Relaxed structures from a DFT study of these cases:
- Mo(C6H6)2 adsorbed on bare C54-TiSi2(001)
- the reaction Mo(C6H6)2 → C12H11Mo* + H* (by C-H scission) on bare C54-TiSi2(001)

They can include metastable forms and reference structures, such as a clean host or a free molecule. Learned potentials proposed many of the starting structures, and made any amorphous part.

A slab (C12H12MoSi64Ti32), relaxed in r2SCAN+rVV10 with the first 48 atoms held:
121
Lattice="12.5473 0 0 -1.763 12.492 0 0 0 27.5" pbc="T T F"
Si 4.962 0.254 6
Ti 2.242 0.781 6
Si 12.07 1.307 6
Si 9.447 1.816 6
Ti 6.727 2.342 6
Si 4.008 2.869 6
Si 1.384 3.377 6
Ti 11.212 3.904 6
Si 8.493 4.43 6
Si 5.869 4.939 6
Ti 3.15 5.465 6
Si 0.43 5.992 6
Si 10.354 6.5 6
Ti 7.634 7.027 6
Si 4.915 7.553 6
Si 2.292 8.062 6
Ti -0.428 8.588 6
Si 9.4 9.115 6
Si 6.776 9.623 6
Ti 4.057 10.15 6
Si 1.338 10.676 6
Si -1.286 11.184 6
Ti 8.542 11.711 6
Si 5.822 12.238 6
Ti 0 0 8.127
Si 9.828 0.527 8.127
Si 7.204 1.035 8.127
Ti 4.485 1.562 8.127
Si 1.765 2.088 8.127
Si 11.689 2.596 8.127
Ti 8.97 3.123 8.127
Si 6.25 3.65 8.127
Si 3.627 4.158 8.127
Ti 0.907 4.684 8.127
Si 10.735 5.211 8.127
Si 8.112 5.719 8.127
Ti 5.392 6.246 8.127
Si 2.673 6.773 8.127
Si 0.049 7.281 8.127
Ti 9.877 7.808 8.127
Si 7.158 8.334 8.127
Si 4.534 8.842 8.127
Ti 1.814 9.369 8.127
Si -0.905 9.896 8.127
Si 9.019 10.404 8.127
Ti 6.299 10.93 8.127
Si 3.58 11.457 8.127
Si 0.956 11.965 8.127
Si 0.889 1.086 10.241
Ti 2.701 3.124 10.248
Ti 11.661 6.245 10.24
Ti 8.085 9.37 10.244
Ti 4.506 12.49 10.247
Si 3.541 0.579 10.29
Ti 10.756 1.561 10.335
Si 8.061 2.052 10.262
Si 5.435 2.544 10.29
Si -0.042 3.705 10.285
Si 9.879 4.191 10.262
Ti 7.182 4.685 10.346
Si 4.486 5.172 10.261
Si 1.855 5.665 10.283
Si 8.929 6.826 10.291
Si 6.301 7.311 10.259
Ti 3.604 7.807 10.349
Si 0.908 8.296 10.25
Si 10.814 8.81 10.325
Si 5.351 9.949 10.285
Si 2.722 10.433 10.264
Ti 0.032 10.93 10.35
Si 9.878 11.412 10.287
Si 7.253 11.911 10.288
Si 1.296 0.01 12.337
Si 11.315 0.09 12.389
Ti 8.617 0.735 12.391
Ti 0.358 2.397 12.383
Si 10.226 3.067 12.393
Si 7.714 3.161 12.396
Ti 5.029 3.853 12.386
Ti 9.345 5.511 12.386
Si 6.647 6.205 12.395
Si 4.137 6.279 12.394
Ti 1.454 6.975 12.378
Ti 5.734 8.623 12.379
Si 3.055 9.325 12.409
Si 0.54 9.377 12.366
Si 7.611 10.557 12.443
Ti 2.193 11.764 12.375
Si 5.878 1.171 12.475
Si 3.105 1.966 12.49
Si 2.261 4.311 12.463
Si -0.452 5.059 12.458
Si 11.259 7.415 12.457
Si 8.505 8.173 12.453
Ti 10.4 10.111 12.501
Si 4.945 11.306 12.467
H 9.481 10.696 14.991
C 10.503 10.375 15.18
H -1.233 12.399 15.222
H 9.986 8.263 15.308
C 10.781 8.991 15.405
C -1.01 11.348 15.36
C 0.302 10.927 15.699
C -0.454 8.583 15.759
H 1.088 11.662 15.832
H -0.242 7.532 15.914
C 0.576 9.548 15.889
H 1.576 9.234 16.163
Mo -1.153 10.138 17.25
H 8.661 11.056 18.304
H 12.246 0.249 18.593
C 9.652 10.737 18.601
H 9.136 8.629 18.677
C 9.921 9.362 18.814
C 10.684 11.692 18.769
C -0.562 11.273 19.141
C 11.221 8.946 19.193
H 11.43 7.894 19.338
H 0.23 12.004 19.252
C -0.292 9.9 19.355
H 0.703 9.579 19.636

A slab (C12H12MoSi64Ti32), relaxed in r2SCAN+rVV10 with the first 48 atoms held:
121
Lattice="12.5473 0 0 -1.763 12.492 0 0 0 27.5" pbc="T T F"
Si 4.962 0.254 6
Ti 2.242 0.781 6
Si 12.07 1.307 6
Si 9.447 1.816 6
Ti 6.727 2.342 6
Si 4.008 2.869 6
Si 1.384 3.377 6
Ti 11.212 3.904 6
Si 8.493 4.43 6
Si 5.869 4.939 6
Ti 3.15 5.465 6
Si 0.43 5.992 6
Si 10.354 6.5 6
Ti 7.634 7.027 6
Si 4.915 7.553 6
Si 2.292 8.062 6
Ti -0.428 8.588 6
Si 9.4 9.115 6
Si 6.776 9.623 6
Ti 4.057 10.15 6
Si 1.338 10.676 6
Si -1.286 11.184 6
Ti 8.542 11.711 6
Si 5.822 12.238 6
Ti 0 0 8.127
Si 9.828 0.527 8.127
Si 7.204 1.035 8.127
Ti 4.485 1.562 8.127
Si 1.765 2.088 8.127
Si 11.689 2.596 8.127
Ti 8.97 3.123 8.127
Si 6.25 3.65 8.127
Si 3.627 4.158 8.127
Ti 0.907 4.684 8.127
Si 10.735 5.211 8.127
Si 8.112 5.719 8.127
Ti 5.392 6.246 8.127
Si 2.673 6.773 8.127
Si 0.049 7.281 8.127
Ti 9.877 7.808 8.127
Si 7.158 8.334 8.127
Si 4.534 8.842 8.127
Ti 1.814 9.369 8.127
Si -0.905 9.896 8.127
Si 9.019 10.404 8.127
Ti 6.299 10.93 8.127
Si 3.58 11.457 8.127
Si 0.956 11.965 8.127
Si 8.063 2.058 10.246
Ti 2.709 3.119 10.24
Si 0.918 8.297 10.241
Ti 8.087 9.373 10.249
Ti 4.503 12.485 10.237
Si 3.538 0.572 10.284
Si 0.901 1.065 10.254
Ti 10.761 1.552 10.321
Si 5.434 2.544 10.281
Si -0.046 3.703 10.279
Si 9.87 4.194 10.269
Si 4.483 5.165 10.266
Si 1.861 5.661 10.284
Ti 11.661 6.254 10.302
Si 8.927 6.839 10.317
Si 6.312 7.27 10.257
Si 10.821 8.785 10.333
Si 5.363 9.946 10.267
Si 2.728 10.436 10.252
Ti 0.042 10.931 10.321
Si 9.887 11.41 10.282
Si 7.247 11.924 10.273
Ti 7.171 4.689 10.354
Ti 3.625 7.787 10.365
Si 7.661 3.156 12.34
Ti 5.731 8.591 12.327
Si 0.571 9.411 12.327
Si 11.302 0.074 12.398
Ti 8.608 0.756 12.389
Ti 0.349 2.371 12.388
Si 10.219 3.022 12.359
Ti 4.973 3.796 12.386
Si 2.264 4.325 12.449
Si -0.303 4.976 12.415
Si 4.267 6.253 12.423
Ti 1.514 7.009 12.376
Si 3.073 9.348 12.393
Si 7.532 10.649 12.396
Ti 2.21 11.769 12.372
Si -0.469 12.462 12.368
Si 5.886 1.158 12.458
Si 3.058 1.934 12.464
Ti 9.334 5.492 12.458
Si 6.795 6.154 12.522
Si 8.372 8.209 12.477
Ti 10.394 10.06 12.478
Si 4.964 11.283 12.451
Si 11.369 7.483 12.611
H 9.733 4.728 14.188
H -1.444 10.706 14.158
C 7.776 5.859 14.433
Mo 9.685 7.98 14.514
C 9.273 5.674 14.589
H 6.625 7.745 14.821
H 7.173 5.047 14.875
C 10.724 9.956 14.919
C 7.561 7.232 15.04
H 8.776 10.896 15.148
H 0.129 9.032 15.159
C 10.005 6.091 15.747
C -0.773 9.335 15.68
C 9.558 10.35 15.66
H 10.983 5.67 15.941
C 8.173 7.578 16.266
C 9.41 7.017 16.626
H 7.765 8.383 16.864
C -0.814 9.291 17.065
C 9.561 10.318 17.066
H 9.927 7.357 17.512
H 0.024 8.863 17.603
H 8.704 10.719 17.597
C 10.64 9.816 17.768
H 10.643 9.825 18.851

A slab (C12H12MoSi64Ti32), relaxed in r2SCAN+rVV10 with the first 48 atoms held:
121
Lattice="12.5473 0 0 -1.763 12.492 0 0 0 27.5" pbc="T T F"
Si 4.962 0.254 6
Ti 2.242 0.781 6
Si 12.07 1.307 6
Si 9.447 1.816 6
Ti 6.727 2.342 6
Si 4.008 2.869 6
Si 1.384 3.377 6
Ti 11.212 3.904 6
Si 8.493 4.43 6
Si 5.869 4.939 6
Ti 3.15 5.465 6
Si 0.43 5.992 6
Si 10.354 6.5 6
Ti 7.634 7.027 6
Si 4.915 7.553 6
Si 2.292 8.062 6
Ti -0.428 8.588 6
Si 9.4 9.115 6
Si 6.776 9.623 6
Ti 4.057 10.15 6
Si 1.338 10.676 6
Si -1.286 11.184 6
Ti 8.542 11.711 6
Si 5.822 12.238 6
Ti 0 0 8.127
Si 9.828 0.527 8.127
Si 7.204 1.035 8.127
Ti 4.485 1.562 8.127
Si 1.765 2.088 8.127
Si 11.689 2.596 8.127
Ti 8.97 3.123 8.127
Si 6.25 3.65 8.127
Si 3.627 4.158 8.127
Ti 0.907 4.684 8.127
Si 10.735 5.211 8.127
Si 8.112 5.719 8.127
Ti 5.392 6.246 8.127
Si 2.673 6.773 8.127
Si 0.049 7.281 8.127
Ti 9.877 7.808 8.127
Si 7.158 8.334 8.127
Si 4.534 8.842 8.127
Ti 1.814 9.369 8.127
Si -0.905 9.896 8.127
Si 9.019 10.404 8.127
Ti 6.299 10.93 8.127
Si 3.58 11.457 8.127
Si 0.956 11.965 8.127
Si 0.903 1.079 10.24
Ti 2.702 3.122 10.247
Ti 11.663 6.244 10.248
Ti 8.094 9.369 10.247
Ti 4.515 12.491 10.242
Si 3.547 0.565 10.331
Si 8.062 2.058 10.259
Si 5.434 2.543 10.292
Si -0.04 3.705 10.283
Si 9.876 4.198 10.261
Ti 7.183 4.684 10.344
Si 4.487 5.172 10.265
Si 1.857 5.663 10.281
Si 8.929 6.823 10.291
Si 6.303 7.314 10.261
Ti 3.608 7.805 10.336
Si 0.924 8.293 10.251
Si 10.824 8.788 10.289
Si 5.349 9.949 10.286
Si 2.715 10.457 10.28
Ti 0.022 10.928 10.349
Si 9.878 11.426 10.265
Si 7.248 11.91 10.284
Ti 10.758 1.56 10.351
Si -0.493 12.481 12.335
Si 11.301 0.036 12.415
Ti 8.63 0.745 12.377
Ti 0.349 2.388 12.376
Si 10.22 3.09 12.393
Si 7.712 3.165 12.395
Ti 5.015 3.849 12.39
Ti 9.345 5.521 12.388
Si 6.658 6.208 12.394
Si 4.149 6.295 12.398
Ti 1.469 6.977 12.379
Ti 5.744 8.629 12.383
Si 3.055 9.299 12.373
Si 0.534 9.368 12.365
Ti 10.406 10.092 12.374
Si 4.987 11.299 12.44
Si 5.879 1.188 12.456
Si 3.08 1.971 12.487
Si 2.244 4.324 12.452
Si -0.435 5.059 12.464
Si 11.281 7.407 12.489
Si 8.479 8.199 12.478
Si 7.65 10.554 12.466
Ti 2.202 11.754 12.5
H 4.161 0.391 14.957
H 1.665 0.185 15.17
C 1.946 11.913 15.154
H 3.855 10.878 15.312
C 0.527 11.805 15.318
C 2.78 10.778 15.401
C -0.044 10.555 15.671
C 2.197 9.54 15.777
H -1.119 10.468 15.795
C 0.789 9.429 15.897
H 2.83 8.679 15.958
H 0.344 8.484 16.185
Mo 1.502 11.135 17.232
H 4.366 1.333 18.225
C 3.951 0.384 18.542
H 1.895 1.075 18.482
C 2.551 0.241 18.7
H 4.112 11.879 18.659
C 3.042 11.775 18.792
C 0.242 11.488 19.103
C 2.495 10.533 19.199
H -0.83 11.377 19.21
H 3.147 9.683 19.361
C 1.096 10.388 19.358
H 0.679 9.437 19.665

A slab (C12H12MoSi64Ti32), relaxed in r2SCAN+rVV10 with the first 48 atoms held:
121
Lattice="12.5473 0 0 -1.763 12.492 0 0 0 27.5" pbc="T T F"
Si 4.962 0.254 6
Ti 2.242 0.781 6
Si 12.07 1.307 6
Si 9.447 1.816 6
Ti 6.727 2.342 6
Si 4.008 2.869 6
Si 1.384 3.377 6
Ti 11.212 3.904 6
Si 8.493 4.43 6
Si 5.869 4.939 6
Ti 3.15 5.465 6
Si 0.43 5.992 6
Si 10.354 6.5 6
Ti 7.634 7.027 6
Si 4.915 7.553 6
Si 2.292 8.062 6
Ti -0.428 8.588 6
Si 9.4 9.115 6
Si 6.776 9.623 6
Ti 4.057 10.15 6
Si 1.338 10.676 6
Si -1.286 11.184 6
Ti 8.542 11.711 6
Si 5.822 12.238 6
Ti 0 0 8.127
Si 9.828 0.527 8.127
Si 7.204 1.035 8.127
Ti 4.485 1.562 8.127
Si 1.765 2.088 8.127
Si 11.689 2.596 8.127
Ti 8.97 3.123 8.127
Si 6.25 3.65 8.127
Si 3.627 4.158 8.127
Ti 0.907 4.684 8.127
Si 10.735 5.211 8.127
Si 8.112 5.719 8.127
Ti 5.392 6.246 8.127
Si 2.673 6.773 8.127
Si 0.049 7.281 8.127
Ti 9.877 7.808 8.127
Si 7.158 8.334 8.127
Si 4.534 8.842 8.127
Ti 1.814 9.369 8.127
Si -0.905 9.896 8.127
Si 9.019 10.404 8.127
Ti 6.299 10.93 8.127
Si 3.58 11.457 8.127
Si 0.956 11.965 8.127
Si 9.921 4.131 10.229
Ti -0.872 6.246 10.223
Si 2.735 10.403 10.242
Si 9.999 11.371 10.228
Si 7.108 12.014 10.222
Ti 6.251 0.005 10.284
Si 3.541 0.545 10.251
Si 0.913 1.044 10.293
Ti 10.785 1.539 10.32
Si 8.047 2.092 10.26
Si 5.428 2.55 10.329
Ti 2.681 3.126 10.271
Si -0.001 3.676 10.281
Ti 7.181 4.704 10.341
Si 4.455 5.208 10.282
Si 1.852 5.707 10.261
Si 8.941 6.787 10.257
Si 6.325 7.291 10.28
Ti 3.605 7.809 10.265
Si 0.895 8.31 10.25
Si 10.827 8.775 10.291
Si 5.366 9.917 10.304
Ti 0.036 10.921 10.341
Ti 8.09 9.391 10.384
Si 8.625 11.862 12.061
Si 3.212 1.716 12.345
Si 10.416 3.022 12.342
Ti 9.509 5.446 12.321
Si 3.086 9.245 12.343
Ti 2.142 11.686 12.341
Ti 8.328 0.767 12.439
Ti 0.572 2.458 12.408
Si 7.886 3.34 12.355
Ti 5.062 3.909 12.446
Si 2.266 4.508 12.376
Si -0.374 5.028 12.381
Si 4.078 6.437 12.368
Ti 1.421 7.013 12.398
Si 11.271 7.471 12.427
Ti 5.748 8.562 12.41
Si 0.568 9.432 12.366
Ti 10.397 10.047 12.434
Si 4.86 11.134 12.4
Si -0.744 12.38 12.404
Si 6.577 6.033 12.533
Si 8.658 7.823 12.45
Si 5.683 1.15 12.622
Si 7.841 9.871 13.131
H 7.007 12.35 14.069
H 4.254 3.956 14.227
Mo 7.087 2.42 14.412
C 6.223 5.113 14.367
C 5.321 3.899 14.58
H 8.45 5.209 14.624
C 8.338 0.537 14.871
H 10.091 1.822 14.913
C 7.561 4.62 14.874
H 5.831 6.015 14.873
H 4.932 11.675 15.279
C 9.287 1.402 15.506
C 5.647 12.352 15.733
C 5.385 3.086 15.758
H 4.541 2.468 16.037
C 7.632 3.937 16.11
C 6.55 3.151 16.552
H 8.567 3.896 16.651
C 9.374 1.459 16.907
C 5.733 12.457 17.106
H 10.16 2.054 17.359
H 6.649 2.547 17.443
C 8.5 0.747 17.703
H 5.035 11.907 17.725
H 8.594 0.778 18.782

A slab (C12H12MoSi64Ti32), relaxed in r2SCAN+rVV10 with the first 48 atoms held:
121
Lattice="12.5473 0 0 -1.763 12.492 0 0 0 27.5" pbc="T T F"
Si 4.962 0.254 6
Ti 2.242 0.781 6
Si 12.07 1.307 6
Si 9.447 1.816 6
Ti 6.727 2.342 6
Si 4.008 2.869 6
Si 1.384 3.377 6
Ti 11.212 3.904 6
Si 8.493 4.43 6
Si 5.869 4.939 6
Ti 3.15 5.465 6
Si 0.43 5.992 6
Si 10.354 6.5 6
Ti 7.634 7.027 6
Si 4.915 7.553 6
Si 2.292 8.062 6
Ti -0.428 8.588 6
Si 9.4 9.115 6
Si 6.776 9.623 6
Ti 4.057 10.15 6
Si 1.338 10.676 6
Si -1.286 11.184 6
Ti 8.542 11.711 6
Si 5.822 12.238 6
Ti 0 0 8.127
Si 9.828 0.527 8.127
Si 7.204 1.035 8.127
Ti 4.485 1.562 8.127
Si 1.765 2.088 8.127
Si 11.689 2.596 8.127
Ti 8.97 3.123 8.127
Si 6.25 3.65 8.127
Si 3.627 4.158 8.127
Ti 0.907 4.684 8.127
Si 10.735 5.211 8.127
Si 8.112 5.719 8.127
Ti 5.392 6.246 8.127
Si 2.673 6.773 8.127
Si 0.049 7.281 8.127
Ti 9.877 7.808 8.127
Si 7.158 8.334 8.127
Si 4.534 8.842 8.127
Ti 1.814 9.369 8.127
Si -0.905 9.896 8.127
Si 9.019 10.404 8.127
Ti 6.299 10.93 8.127
Si 3.58 11.457 8.127
Si 0.956 11.965 8.127
Si 0.909 1.058 10.235
Si 8.062 2.056 10.232
Ti 11.655 6.253 10.239
Ti 8.101 9.362 10.235
Si 9.876 11.416 10.249
Si 3.536 0.571 10.336
Ti 10.757 1.563 10.343
Si 5.424 2.543 10.344
Ti 2.693 3.125 10.302
Si -0.037 3.714 10.278
Si 9.874 4.199 10.251
Ti 7.187 4.692 10.314
Si 4.483 5.175 10.289
Si 1.851 5.692 10.27
Si 8.928 6.82 10.278
Si 6.302 7.311 10.253
Ti 3.607 7.806 10.328
Si 0.906 8.313 10.259
Si 10.833 8.796 10.276
Si 5.358 9.933 10.273
Si 2.723 10.443 10.296
Ti 0.009 10.926 10.313
Si 7.24 11.901 10.28
Ti 4.512 12.489 10.286
Ti 0.284 2.344 12.347
Si 7.705 3.173 12.314
Si -0.559 12.424 12.324
Ti 8.675 0.777 12.352
Si 10.211 3.108 12.393
Si 2.033 4.434 12.377
Ti 9.343 5.523 12.374
Si 6.665 6.186 12.36
Si 4.131 6.328 12.407
Ti 1.432 7.019 12.397
Si 8.517 8.177 12.444
Ti 5.79 8.613 12.392
Si 3.118 9.271 12.405
Si 0.593 9.467 12.362
Ti 10.411 10.087 12.37
Si 5.141 11.202 12.395
Si 9.502 12.489 12.401
Si 2.997 1.862 12.53
Ti 4.956 3.842 12.47
Si -0.498 5.063 12.465
Si 11.239 7.435 12.45
Si 7.699 10.551 12.456
Ti 2.295 11.801 12.491
Si 5.972 1.188 12.558
H 1.526 11.073 14.028
H 5.771 4.41 14.347
Mo 4.436 1.518 14.558
H 1.821 0.464 14.693
H 7.314 2.542 14.886
C 5.393 3.54 14.917
C 1.89 11.778 14.863
H 3.389 4.367 15.216
C 6.332 2.553 15.343
C 2.575 0.097 15.381
C 4.085 3.59 15.504
H 3.411 10.336 15.458
C 2.595 10.951 15.824
C 5.998 1.614 16.332
C 3.766 2.654 16.498
H 6.702 0.85 16.631
C 0.409 12.446 16.74
C 4.705 1.661 16.881
H 2.775 2.643 16.931
H 1.288 0.485 17.079
C 2.212 10.882 17.128
H 4.403 0.908 17.592
C 1.077 11.612 17.591
H 2.751 10.24 17.816
H 0.738 11.484 18.612

A slab (C12H12MoSi64Ti32), relaxed in r2SCAN+rVV10 with the first 48 atoms held:
121
Lattice="12.5473 0 0 -1.763 12.492 0 0 0 27.5" pbc="T T F"
Si 4.962 0.254 6
Ti 2.242 0.781 6
Si 12.07 1.307 6
Si 9.447 1.816 6
Ti 6.727 2.342 6
Si 4.008 2.869 6
Si 1.384 3.377 6
Ti 11.212 3.904 6
Si 8.493 4.43 6
Si 5.869 4.939 6
Ti 3.15 5.465 6
Si 0.43 5.992 6
Si 10.354 6.5 6
Ti 7.634 7.027 6
Si 4.915 7.553 6
Si 2.292 8.062 6
Ti -0.428 8.588 6
Si 9.4 9.115 6
Si 6.776 9.623 6
Ti 4.057 10.15 6
Si 1.338 10.676 6
Si -1.286 11.184 6
Ti 8.542 11.711 6
Si 5.822 12.238 6
Ti 0 0 8.127
Si 9.828 0.527 8.127
Si 7.204 1.035 8.127
Ti 4.485 1.562 8.127
Si 1.765 2.088 8.127
Si 11.689 2.596 8.127
Ti 8.97 3.123 8.127
Si 6.25 3.65 8.127
Si 3.627 4.158 8.127
Ti 0.907 4.684 8.127
Si 10.735 5.211 8.127
Si 8.112 5.719 8.127
Ti 5.392 6.246 8.127
Si 2.673 6.773 8.127
Si 0.049 7.281 8.127
Ti 9.877 7.808 8.127
Si 7.158 8.334 8.127
Si 4.534 8.842 8.127
Ti 1.814 9.369 8.127
Si -0.905 9.896 8.127
Si 9.019 10.404 8.127
Ti 6.299 10.93 8.127
Si 3.58 11.457 8.127
Si 0.956 11.965 8.127
Ti 6.276 0.002 10.247
Ti 2.689 3.124 10.247
Si 4.488 5.166 10.24
Ti 11.661 6.248 10.243
Ti 8.083 9.368 10.247
Si 2.705 10.446 10.25
Si 3.535 0.583 10.282
Si 0.905 1.072 10.265
Ti 10.757 1.562 10.345
Si 8.062 2.049 10.26
Si 5.431 2.542 10.284
Si -0.042 3.704 10.291
Si 9.878 4.188 10.26
Ti 7.181 4.686 10.349
Si 1.845 5.682 10.329
Si 8.927 6.828 10.286
Si 6.299 7.311 10.265
Ti 3.608 7.809 10.348
Si 0.912 8.283 10.28
Si 10.829 8.788 10.29
Si 5.353 9.949 10.29
Ti 0.021 10.933 10.334
Si 9.873 11.423 10.261
Si 7.248 11.914 10.29
Si 4.124 6.257 12.335
Si 11.286 0.039 12.395
Ti 8.596 0.726 12.387
Ti 0.374 2.396 12.389
Si 10.222 3.08 12.396
Si 7.715 3.156 12.393
Ti 5.041 3.857 12.377
Ti 9.311 5.501 12.379
Si 6.64 6.206 12.415
Ti 5.767 8.642 12.375
Si 0.574 9.445 12.372
Si 3.095 9.37 12.362
Ti 10.431 10.108 12.387
Ti 2.163 11.762 12.38
Si -0.515 12.442 12.398
Si 5.832 1.186 12.464
Si 3.14 1.928 12.456
Si 2.305 4.284 12.481
Si -0.483 5.054 12.451
Ti 1.433 6.989 12.498
Si 11.201 7.432 12.453
Si 8.525 8.186 12.468
Si 7.691 10.541 12.476
Si 4.901 11.327 12.487
H 0.983 6.056 14.992
H 3.446 5.623 15.203
C 1.668 6.883 15.172
C 3.067 6.629 15.338
H 0.088 8.377 15.305
C 1.152 8.198 15.395
C 3.944 7.696 15.67
C 2.037 9.253 15.738
H 5.005 7.504 15.786
C 3.427 9.003 15.858
H 1.647 10.253 15.897
H 4.097 9.813 16.122
Mo 2.303 7.571 17.232
H 0.459 5.358 18.282
H 2.897 4.863 18.533
C 1.144 6.142 18.582
C 2.524 5.86 18.729
H -0.391 7.673 18.695
C 0.662 7.453 18.818
C 3.422 6.89 19.105
H 4.479 6.677 19.199
C 1.561 8.481 19.194
C 2.943 8.203 19.336
H 1.195 9.488 19.352
H 3.63 8.991 19.615

A slab (C12H12MoSi64Ti32), relaxed in r2SCAN+rVV10 with the first 48 atoms held:
121
Lattice="12.5473 0 0 -1.763 12.492 0 0 0 27.5" pbc="T T F"
Si 4.962 0.254 6
Ti 2.242 0.781 6
Si 12.07 1.307 6
Si 9.447 1.816 6
Ti 6.727 2.342 6
Si 4.008 2.869 6
Si 1.384 3.377 6
Ti 11.212 3.904 6
Si 8.493 4.43 6
Si 5.869 4.939 6
Ti 3.15 5.465 6
Si 0.43 5.992 6
Si 10.354 6.5 6
Ti 7.634 7.027 6
Si 4.915 7.553 6
Si 2.292 8.062 6
Ti -0.428 8.588 6
Si 9.4 9.115 6
Si 6.776 9.623 6
Ti 4.057 10.15 6
Si 1.338 10.676 6
Si -1.286 11.184 6
Ti 8.542 11.711 6
Si 5.822 12.238 6
Ti 0 0 8.127
Si 9.828 0.527 8.127
Si 7.204 1.035 8.127
Ti 4.485 1.562 8.127
Si 1.765 2.088 8.127
Si 11.689 2.596 8.127
Ti 8.97 3.123 8.127
Si 6.25 3.65 8.127
Si 3.627 4.158 8.127
Ti 0.907 4.684 8.127
Si 10.735 5.211 8.127
Si 8.112 5.719 8.127
Ti 5.392 6.246 8.127
Si 2.673 6.773 8.127
Si 0.049 7.281 8.127
Ti 9.877 7.808 8.127
Si 7.158 8.334 8.127
Si 4.534 8.842 8.127
Ti 1.814 9.369 8.127
Si -0.905 9.896 8.127
Si 9.019 10.404 8.127
Ti 6.299 10.93 8.127
Si 3.58 11.457 8.127
Si 0.956 11.965 8.127
Si 0.923 1.056 10.226
Si 8.051 2.076 10.229
Si 9.885 4.178 10.242
Si 6.286 7.323 10.248
Ti 3.588 7.82 10.244
Si 9.865 11.434 10.237
Ti 10.75 1.566 10.331
Ti 2.706 3.124 10.292
Si -0.027 3.68 10.254
Ti 7.203 4.696 10.304
Si 1.867 5.685 10.276
Ti 11.643 6.252 10.281
Si 8.914 6.82 10.266
Si 0.894 8.303 10.255
Si 10.826 8.824 10.259
Ti 8.093 9.368 10.252
Si 5.349 9.909 10.262
Si 2.729 10.409 10.312
Ti 0.019 10.921 10.323
Si 7.236 11.906 10.28
Ti 4.517 12.482 10.294
Si 3.562 0.568 10.369
Si 5.421 2.584 10.369
Si 4.488 5.22 10.416
Si 7.737 3.208 12.309
Ti 9.373 5.522 12.336
Si -0.55 12.423 12.316
Si 11.251 0.05 12.369
Ti 8.653 0.788 12.351
Ti 0.323 2.334 12.35
Si 10.247 3.107 12.402
Si 2.191 4.451 12.399
Si -0.409 4.882 12.384
Si 6.573 6.083 12.382
Ti 1.337 6.973 12.408
Si 11.1 7.597 12.396
Ti 5.833 8.597 12.406
Si 3.157 9.127 12.425
Si 0.583 9.436 12.35
Ti 10.402 10.143 12.364
Si 5.143 11.148 12.351
Si 5.967 1.261 12.493
Si 4 6.726 12.503
Si 8.56 8.169 12.46
Si 7.699 10.588 12.464
Ti 2.314 11.748 12.508
Si 2.946 1.882 12.568
Ti 4.982 3.753 12.679
H 6.034 5.153 13.503
Mo 4.451 1.407 14.448
H 0.928 11.265 14.463
H 3.386 10.862 14.719
C 5.255 3.386 14.969
C 1.538 11.965 15.039
H 7.298 2.691 15.101
H 3.37 4.44 15.122
C 2.936 11.744 15.169
C 6.624 3.511 15.327
C 4.435 4.487 15.323
H 1.634 0.794 15.485
C 2.687 0.604 15.644
C 5.477 0.08 16.042
C 7.126 4.627 15.984
C 4.941 5.625 15.955
H 4.275 6.449 16.188
H 4.768 12.377 16.186
H 8.177 4.668 16.253
C 6.288 5.702 16.277
C 3.447 1.393 16.542
C 4.823 1.107 16.744
H 6.685 6.588 16.76
H 2.997 2.243 17.035
H 5.403 1.763 17.38
